Relaxed structures from a DFT study of gaseous Mo(PMe3); name: (trimethylphosphine)molybdenum

They can include metastable forms and fragments. An ion may have rearranged or come apart. Learned potentials proposed many of the starting structures.

The neutral form of Mo(PMe3) (3 C, 9 H, 1 Mo and 1 P atoms, septet), relaxed in ωB97X-D3(BJ):
14
pbc="F F F"
Mo 2.52 -2.043 0.075
C 0.62 1.127 1.033
P 0.472 -0.382 0.013
C -1.134 -1.053 0.573
C 0.036 0.312 -1.619
H 1.502 1.7 0.709
H -0.275 1.764 0.952
H 0.768 0.844 2.085
H -1.934 -0.297 0.517
H -1.041 -1.404 1.611
H -1.407 -1.915 -0.053
H -0.2 -0.507 -2.314
H -0.827 0.994 -1.557
H 0.9 0.86 -2.025

The cation of Mo(PMe3) (3 C, 9 H, 1 Mo and 1 P atoms, charge +1, sextet), relaxed in ωB97X-D3(BJ):
14
pbc="F F F"
Mo 2.357 -1.904 0.061
C 0.649 1.132 1.046
P 0.418 -0.337 0.011
C -1.13 -1.085 0.587
C 0.048 0.303 -1.644
H 1.531 1.695 0.709
H -0.238 1.781 0.983
H 0.8 0.834 2.094
H -1.945 -0.347 0.541
H -1.017 -1.431 1.624
H -1.39 -1.946 -0.046
H -0.186 -0.528 -2.325
H -0.814 0.985 -1.601
H 0.917 0.848 -2.039

The anion of Mo(PMe3) (3 C, 9 H, 1 Mo and 1 P atoms, charge -1, sextet), relaxed in ωB97X-D3(BJ):
14
pbc="F F F"
Mo 2.475 -2 0.065
C 0.618 1.123 1.025
P 0.498 -0.402 0.013
C -1.125 -1.049 0.574
C 0.03 0.311 -1.612
H 1.501 1.695 0.701
H -0.282 1.755 0.943
H 0.775 0.839 2.077
H -1.923 -0.289 0.518
H -1.025 -1.404 1.611
H -1.396 -1.915 -0.048
H -0.203 -0.511 -2.306
H -0.836 0.99 -1.539
H 0.894 0.856 -2.022
